Relaxed point defects in MnRe3Ir4 (Pmm2)

Each is one defect in a periodic cell, named by the atoms that it adds and removes. Nearby atoms may have rearranged, and its site needn't be the most stable one. Unless it was free, the lattice is the bulk crystal's, which may come from another functional.

One Re vacancy (Ir32Mn8Re23, net moment 1.3 μB), relaxed in r2SCAN:
63
Lattice="-8.7075 -5.4373 0 -8.7075 5.4373 0 0 5.4373 -9.527" pbc="T T T"
Re -13.077 2.731 -9.521
Re -8.692 2.707 -9.521
Re -4.369 2.707 -9.521
Mn -17.359 5.437 -9.498
Mn -13.117 5.437 -9.498
Mn -8.718 5.437 -9.516
Mn -4.344 5.437 -9.516
Re -8.692 8.168 -9.521
Re -10.884 2.719 -7.956
Re -10.883 5.437 -7.956
Re -6.531 5.437 -7.953
Re -2.178 5.437 -7.956
Re -10.884 8.156 -7.956
Re -6.531 2.686 -7.948
Re -6.531 8.189 -7.948
Ir -8.71 1.342 -7.174
Ir -13.059 4.096 -7.174
Ir -8.705 4.09 -7.175
Ir -4.356 4.09 -7.175
Ir -0.003 4.096 -7.174
Ir -13.059 6.779 -7.174
Ir -8.705 6.784 -7.175
Ir -4.356 6.784 -7.175
Ir -10.89 1.35 -5.534
Ir -6.531 1.336 -5.542
Ir -15.238 4.101 -5.542
Ir -10.878 4.087 -5.534
Ir -6.531 4.092 -5.536
Ir -2.183 4.087 -5.534
Ir -10.878 6.787 -5.534
Ir -6.531 6.783 -5.536
Mn -13.045 0 -4.756
Mn -8.687 0 -4.758
Mn -4.374 0 -4.758
Re -13.065 2.722 -4.774
Re -8.704 2.715 -4.774
Re -4.357 2.715 -4.774
Mn -8.723 5.437 -4.756
Re -8.704 8.159 -4.774
Re -10.883 0 -3.186
Re -6.531 0 -3.167
Re -15.238 2.716 -3.201
Re -10.884 2.719 -3.195
Re -6.531 2.721 -3.201
Re -2.177 2.719 -3.195
Re -10.885 5.437 -3.186
Re -6.531 5.437 -3.205
Ir -8.71 -1.353 -2.413
Ir -13.057 1.351 -2.419
Ir -8.71 1.353 -2.413
Ir -4.351 1.353 -2.413
Ir -13.059 4.084 -2.413
Ir -8.712 4.087 -2.419
Ir -4.349 4.087 -2.419
Ir -8.712 6.788 -2.419
Ir -10.882 -1.349 -0.767
Ir -6.531 -1.338 -0.766
Ir -10.882 1.349 -0.767
Ir -6.531 1.338 -0.766
Ir -2.18 1.349 -0.767
Ir -15.238 1.36 -0.8
Ir -10.887 4.088 -0.767
Ir -6.531 4.077 -0.8

One Mn vacancy (Ir32Mn7Re24, net moment 1.9 μB), relaxed in r2SCAN:
63
Lattice="-8.7075 -5.4373 0 -8.7075 5.4373 0 0 5.4373 -9.527" pbc="T T T"
Re -8.707 2.686 -9.524
Mn -12.996 5.437 -9.522
Mn -8.707 5.437 -9.51
Mn -4.419 5.437 -9.522
Re -8.707 8.188 -9.524
Re -10.877 2.723 -7.956
Re -6.538 2.723 -7.956
Re -15.29 5.437 -8.012
Re -2.125 5.437 -8.012
Re -10.877 8.151 -7.956
Re -6.538 8.151 -7.956
Re -10.885 5.437 -7.94
Re -6.529 5.437 -7.94
Ir -8.707 -1.352 -7.155
Ir -8.707 1.352 -7.155
Ir -13.083 4.09 -7.184
Ir -8.707 4.085 -7.17
Ir -4.332 4.09 -7.184
Ir -13.083 6.785 -7.184
Ir -8.707 6.79 -7.17
Ir -4.332 6.785 -7.184
Ir -10.885 1.349 -5.525
Ir -6.53 1.349 -5.525
Ir -15.238 4.088 -5.525
Ir -10.894 4.089 -5.533
Ir -6.521 4.089 -5.533
Ir -2.177 4.088 -5.525
Ir -10.894 6.785 -5.533
Ir -6.521 6.785 -5.533
Re -13.061 2.719 -4.767
Re -8.707 2.723 -4.759
Re -4.354 2.719 -4.767
Re -8.707 8.152 -4.759
Mn -13.063 0 -4.749
Mn -8.707 0 -4.733
Mn -4.352 0 -4.749
Mn -8.707 5.437 -4.749
Re -10.883 0 -3.18
Re -6.532 0 -3.18
Re -15.24 2.718 -3.196
Re -10.882 2.719 -3.196
Re -6.533 2.719 -3.196
Re -2.175 2.718 -3.196
Re -10.874 5.437 -3.167
Re -6.541 5.437 -3.167
Ir -8.707 -1.357 -2.411
Ir -13.058 1.353 -2.406
Ir -8.707 1.357 -2.411
Ir -4.357 1.353 -2.406
Ir -13.065 4.084 -2.406
Ir -8.707 4.089 -2.389
Ir -4.35 4.084 -2.406
Ir -8.707 6.785 -2.389
Ir -10.867 -1.353 -0.775
Ir -6.548 -1.353 -0.775
Ir -10.867 1.353 -0.775
Ir -6.548 1.353 -0.775
Ir -15.23 1.325 -0.728
Ir -2.185 1.325 -0.728
Ir -10.892 4.112 -0.728
Ir -6.523 4.112 -0.728
Re -13.061 2.719 -0.009
Re -4.354 2.719 -0.009

One Ir vacancy (Ir31Mn8Re24, net moment 0.1 μB), relaxed in r2SCAN:
63
Lattice="-8.7075 -5.4373 0 -8.7075 5.4373 0 0 5.4373 -9.527" pbc="T T T"
Mn -13.055 5.429 -9.512
Mn -8.713 5.432 -9.506
Mn -4.348 5.432 -9.506
Mn -0.007 5.429 -9.512
Re -8.711 8.15 -9.522
Re -4.35 8.15 -9.522
Re -6.531 5.441 -7.952
Re -6.531 8.148 -7.962
Re -10.878 2.708 -7.95
Re -6.531 2.704 -7.941
Re -10.881 5.429 -7.934
Re -2.18 5.429 -7.934
Re -15.238 5.46 -7.908
Re -10.891 8.145 -7.95
Ir -13.065 4.086 -7.163
Ir -8.695 4.082 -7.17
Ir -4.366 4.082 -7.17
Ir -8.709 6.788 -7.166
Ir -4.353 6.788 -7.166
Ir -8.704 9.523 -7.163
Ir -8.685 1.352 -7.12
Ir -4.376 1.352 -7.12
Ir -10.887 1.334 -5.531
Ir -15.238 4.079 -5.534
Ir -10.866 4.067 -5.528
Ir -6.531 4.064 -5.528
Ir -2.195 4.067 -5.528
Ir -10.881 6.771 -5.531
Ir -6.531 6.778 -5.539
Mn -8.693 -0.003 -4.764
Mn -4.368 -0.003 -4.764
Re -13.063 2.714 -4.761
Re -8.682 2.686 -4.792
Re -4.379 2.686 -4.792
Re -8.706 8.151 -4.761
Mn -8.702 5.429 -4.743
Mn -4.359 5.429 -4.743
Re -10.89 -0.013 -3.182
Re -6.531 0.008 -3.205
Re -15.238 2.703 -3.186
Re -10.871 2.71 -3.197
Re -6.531 2.696 -3.207
Re -2.19 2.71 -3.197
Re -10.879 5.424 -3.182
Re -6.531 5.436 -3.17
Ir -8.71 -1.362 -2.413
Ir -13.052 1.346 -2.409
Ir -8.706 1.343 -2.422
Ir -4.355 1.343 -2.422
Ir -13.058 4.075 -2.413
Ir -8.703 4.073 -2.402
Ir -4.358 4.073 -2.402
Ir -8.716 6.784 -2.409
Ir -10.883 -1.359 -0.767
Ir -6.531 -1.353 -0.776
Ir -15.238 1.344 -0.776
Ir -10.883 1.343 -0.766
Ir -6.531 1.35 -0.767
Ir -2.178 1.343 -0.766
Ir -10.886 4.079 -0.767
Ir -6.531 4.087 -0.754
Re -8.704 -2.724 0.001
Re -13.065 2.713 0.001
